Relaxed structures: TiN(001) on Al2O3(100) (β-gallia structure)

The metal film is strained to fit the substrate, and the learned potential PET-MAD placed it. DFT then relaxed the substrate's upper half and the film's two nearest planes, with the rest of the film rigid.

The substrate's slab alone (40 Al and 60 O atoms), relaxed in r2SCAN+rVV10:
100
Lattice="2.9048 5.6114 0 -11.6193 5.6114 0 0 0 30.1648" pbc="T T F"
O 0 0.238 5.529
O -2.905 2.686 5.5
O 0 2.686 5.5
O -8.714 5.85 5.529
O -5.81 5.85 5.529
O -2.905 5.85 5.529
O 0 5.85 5.529
O -8.714 8.297 5.5
O -5.81 8.297 5.5
O -2.905 8.297 5.5
Al -1.452 1.467 5.748
Al -10.167 7.078 5.748
Al -7.262 7.078 5.748
Al -4.357 7.078 5.748
Al -1.452 7.078 5.748
Al -8.715 4.261 6.349
Al -5.81 4.261 6.349
Al -2.905 4.261 6.349
Al 0 4.261 6.349
Al -8.715 9.873 6.349
O -7.262 4.24 7.364
O -4.357 4.24 7.364
O -1.453 4.24 7.364
O 1.452 4.24 7.364
O -7.262 9.852 7.364
O -1.453 1.496 7.562
O -10.167 7.108 7.562
O -7.262 7.108 7.562
O -4.357 7.108 7.562
O -1.453 7.108 7.562
Al -2.905 1.459 8.522
Al 0 1.459 8.522
Al -8.715 7.07 8.522
Al -5.81 7.07 8.522
Al -2.905 7.07 8.522
Al -7.262 4.338 9.262
Al -4.357 4.338 9.262
Al -1.452 4.338 9.262
Al 1.452 4.338 9.262
O -8.714 5.516 9.298
O -5.81 5.516 9.298
O -2.905 5.516 9.298
O 0 5.516 9.298
Al -7.262 9.95 9.262
O -8.714 11.127 9.298
O -5.81 2.982 9.436
O -2.905 2.982 9.436
O 0 2.982 9.436
O -8.714 8.594 9.436
O -5.81 8.594 9.436
O -7.262 4.164 11.191
O -4.357 4.164 11.191
O -1.453 4.164 11.191
O 1.452 4.164 11.191
O -7.262 9.776 11.191
O -1.453 1.654 11.305
O -10.167 7.266 11.305
O -7.263 7.266 11.305
O -4.358 7.266 11.305
O -1.453 7.266 11.305
Al -5.81 2.824 11.384
Al -2.905 2.824 11.384
Al -0.001 2.824 11.384
Al -8.715 8.435 11.384
Al -5.81 8.435 11.384
Al -10.166 5.706 12.082
Al -7.262 5.706 12.082
Al -4.357 5.706 12.082
Al -1.452 5.706 12.082
Al 1.453 5.706 12.082
O 0 0.058 13.048
O -8.714 5.669 13.048
O -5.809 5.669 13.048
O -2.904 5.669 13.048
O 0 5.669 13.048
O -5.81 2.916 13.268
O -2.905 2.916 13.268
O -0.001 2.916 13.268
O -8.715 8.527 13.268
O -5.81 8.527 13.268
Al -4.358 2.897 14.28
Al -1.453 2.897 14.28
Al 1.452 2.897 14.28
Al -7.263 8.509 14.28
Al -4.358 8.509 14.28
Al 0 0.082 14.865
Al -8.715 5.693 14.865
Al -5.81 5.693 14.865
Al -2.905 5.693 14.865
Al 0 5.693 14.865
O -1.453 1.308 15.093
O -7.262 4.475 15.118
O -4.357 4.475 15.118
O -1.452 4.475 15.118
O 1.452 4.475 15.118
O -10.167 6.919 15.093
O -7.262 6.919 15.093
O -4.357 6.919 15.093
O -1.453 6.919 15.093
O -7.262 10.086 15.118

The strained film alone (40 N and 40 Ti atoms), relaxed in r2SCAN+rVV10:
80
Lattice="2.9048 5.6114 0 -11.6193 5.6114 0 0 0 30.1648" pbc="T T F"
N -2.31 1.226 17.231
N 0.014 2.909 17.231
N -4.052 3.471 17.231
N -8.119 4.032 17.231
N 2.338 4.593 17.231
N -1.729 5.154 17.231
N -5.795 5.715 17.231
N -9.862 6.276 17.231
N -3.471 7.399 17.231
N -7.538 7.96 17.231
Ti -0.276 0.945 17.428
Ti -2.019 3.19 17.428
Ti -6.085 3.751 17.428
Ti 0.305 4.873 17.428
Ti -3.762 5.435 17.428
Ti -7.828 5.996 17.428
Ti -1.438 7.118 17.428
Ti -5.504 7.679 17.428
Ti -9.571 8.24 17.428
Ti -7.247 9.924 17.428
N -0.276 0.946 19.473
Ti -2.309 1.227 19.463
Ti 0.015 2.91 19.463
N -2.019 3.191 19.473
Ti -4.052 3.471 19.463
N -6.085 3.752 19.473
Ti -8.119 4.032 19.463
Ti 2.339 4.593 19.463
N 0.305 4.874 19.473
Ti -1.728 5.155 19.463
N -3.761 5.435 19.473
Ti -5.795 5.716 19.463
N -7.828 5.996 19.473
Ti -9.862 6.277 19.463
N -1.438 7.119 19.473
Ti -3.471 7.399 19.463
N -5.504 7.68 19.473
Ti -7.538 7.96 19.463
N -9.571 8.241 19.473
N -7.247 9.924 19.473
Ti -0.276 0.946 21.643
N -2.31 1.227 21.643
N 0.014 2.91 21.643
Ti -2.019 3.191 21.643
N -4.053 3.471 21.643
Ti -6.086 3.752 21.643
N -8.119 4.032 21.643
N 2.338 4.593 21.643
Ti 0.305 4.874 21.643
N -1.729 5.155 21.643
Ti -3.762 5.435 21.643
N -5.795 5.716 21.643
Ti -7.829 5.996 21.643
N -9.862 6.277 21.643
Ti -1.438 7.118 21.643
N -3.472 7.399 21.643
Ti -5.505 7.68 21.643
N -7.538 7.96 21.643
Ti -9.572 8.241 21.643
Ti -7.248 9.924 21.643
N -0.276 0.946 23.756
Ti -2.31 1.227 23.756
Ti 0.014 2.91 23.756
N -2.019 3.191 23.756
Ti -4.053 3.471 23.756
N -6.086 3.752 23.756
Ti -8.119 4.032 23.756
Ti 2.338 4.593 23.756
N 0.305 4.874 23.756
Ti -1.729 5.155 23.756
N -3.762 5.435 23.756
Ti -5.795 5.716 23.756
N -7.829 5.996 23.756
Ti -9.862 6.277 23.756
N -1.438 7.118 23.756
Ti -3.472 7.399 23.756
N -5.505 7.68 23.756
Ti -7.538 7.96 23.756
N -9.572 8.241 23.756
N -7.248 9.924 23.756
